Relaxed surfaces of MoTaBC (Cmcm)

Miller indices refer to the conventional cell with roughly a = 3.1 Å, b = 17.7 Å, c = 3.1 Å. A slab's termination, or an adsorbate's site, needn't be the most stable one. Unless it was free, the lattice is the bulk crystal's, which may come from another functional.

A (010) slab with H added as an adsorbate (B8C8HMo8Ta8), relaxed in r2SCAN with the first 16 atoms held:
33
Lattice="0 6.2672 0 -6.221 -3.1336 0 0 0 21.6391" pbc="T T F"
C -5.443 0 6.164
C -2.333 0 6.164
C -5.443 3.134 6.164
C -2.333 3.134 6.164
Ta -3.888 -1.567 6.462
Ta -3.888 1.567 6.462
Ta -0.778 1.567 6.462
Ta -0.778 4.7 6.462
Mo -5.443 0 8.364
Mo -2.333 0 8.364
Mo -5.443 3.134 8.364
Mo -2.333 3.134 8.364
B -3.888 -1.567 9.034
B -3.888 1.567 9.034
B -0.778 1.567 9.034
B -0.778 4.7 9.034
B -5.443 -1.567 10.097
B -5.443 1.567 10.123
B -2.343 1.567 10.123
B -2.323 4.7 10.123
Mo -3.896 -0.005 10.77
Mo -0.769 0.005 10.77
Mo -3.896 3.139 10.77
Mo -0.769 3.129 10.77
Ta -5.443 1.567 12.694
Ta -2.325 1.567 12.687
Ta -2.34 4.7 12.687
Ta -5.443 -1.567 12.927
C -3.88 0.01 12.956
C -0.785 -0.01 12.956
C -3.88 3.124 12.956
C -0.785 3.144 12.956
H -5.443 -1.567 14.701

A (010) slab with H added as an adsorbate (B8C8HMo8Ta8), relaxed in r2SCAN with the first 16 atoms held:
33
Lattice="0 6.2672 0 -6.221 -3.1336 0 0 0 21.6391" pbc="T T F"
C -5.443 0 6.164
C -2.333 0 6.164
C -5.443 3.134 6.164
C -2.333 3.134 6.164
Ta -3.888 -1.567 6.462
Ta -3.888 1.567 6.462
Ta -0.778 1.567 6.462
Ta -0.778 4.7 6.462
Mo -5.443 0 8.364
Mo -2.333 0 8.364
Mo -5.443 3.134 8.364
Mo -2.333 3.134 8.364
B -3.888 -1.567 9.034
B -3.888 1.567 9.034
B -0.778 1.567 9.034
B -0.778 4.7 9.034
B -5.442 -1.566 10.095
B -5.442 1.566 10.094
B -2.336 1.569 10.099
B -2.336 4.699 10.099
Mo -3.886 0 10.77
Mo -0.776 0 10.764
Mo -3.9 3.134 10.815
Mo -0.776 3.133 10.762
Ta -5.464 -1.523 12.633
Ta -5.464 1.522 12.633
Ta -2.302 1.538 12.647
Ta -2.301 4.729 12.647
C -3.884 -0.001 12.996
C -0.767 0 12.979
C -0.762 3.133 12.97
C -3.844 3.132 13.127
H -4.151 3.136 14.189

A (010) slab with CH3 added as an adsorbate (B8C9H3Mo8Ta8), relaxed in r2SCAN with the first 16 atoms held:
36
Lattice="0 6.2672 0 -6.221 -3.1336 0 0 0 21.6391" pbc="T T F"
C -5.443 0 6.164
C -2.333 0 6.164
C -5.443 3.134 6.164
C -2.333 3.134 6.164
Ta -3.888 -1.567 6.462
Ta -3.888 1.567 6.462
Ta -0.778 1.567 6.462
Ta -0.778 4.7 6.462
Mo -5.443 0 8.364
Mo -2.333 0 8.364
Mo -5.443 3.134 8.364
Mo -2.333 3.134 8.364
B -3.888 -1.567 9.034
B -3.888 1.567 9.034
B -0.778 1.567 9.034
B -0.778 4.7 9.034
B -5.443 -1.567 10.092
B -5.443 1.566 10.125
B -2.346 1.567 10.122
B -2.32 4.7 10.122
Mo -3.897 -0.007 10.77
Mo -0.768 0.007 10.771
Mo -3.898 3.141 10.771
Mo -0.768 3.126 10.77
Ta -5.443 1.563 12.683
Ta -2.322 1.566 12.676
Ta -2.343 4.7 12.676
Ta -5.443 -1.575 13.017
C -3.881 0.008 12.953
C -0.785 -0.012 12.957
C -3.88 3.122 12.957
C -0.785 3.142 12.953
C -5.443 -1.608 15.231
H -5.443 -2.627 15.621
H -4.565 -1.103 15.64
H -0.101 2.03 15.64

A (010) slab with CH3 added as an adsorbate (B8C9H3Mo8Ta8), relaxed in r2SCAN with the first 16 atoms held:
36
Lattice="0 6.2672 0 -6.221 -3.1336 0 0 0 21.6391" pbc="T T F"
C -5.443 0 6.164
C -2.333 0 6.164
C -5.443 3.134 6.164
C -2.333 3.134 6.164
Ta -3.888 -1.567 6.462
Ta -3.888 1.567 6.462
Ta -0.778 1.567 6.462
Ta -0.778 4.7 6.462
Mo -5.443 0 8.364
Mo -2.333 0 8.364
Mo -5.443 3.134 8.364
Mo -2.333 3.134 8.364
B -3.888 -1.567 9.034
B -3.888 1.567 9.034
B -0.778 1.567 9.034
B -0.778 4.7 9.034
B -5.441 -1.569 10.1
B -5.441 1.569 10.1
B -2.334 1.562 10.091
B -2.334 4.705 10.091
Mo -3.885 0 10.775
Mo -0.785 0 10.768
Mo -3.87 3.134 10.82
Mo -0.784 3.134 10.756
Ta -5.488 -1.541 12.639
Ta -5.488 1.541 12.639
Ta -2.333 1.535 12.648
Ta -2.333 4.732 12.648
C -0.794 3.134 12.944
C -3.918 0 13.008
C -0.796 0 12.995
C -3.929 3.134 13.141
C -3.346 3.134 14.555
H -2.689 2.257 14.815
H -2.689 4.01 14.815
H -4.128 3.134 15.325
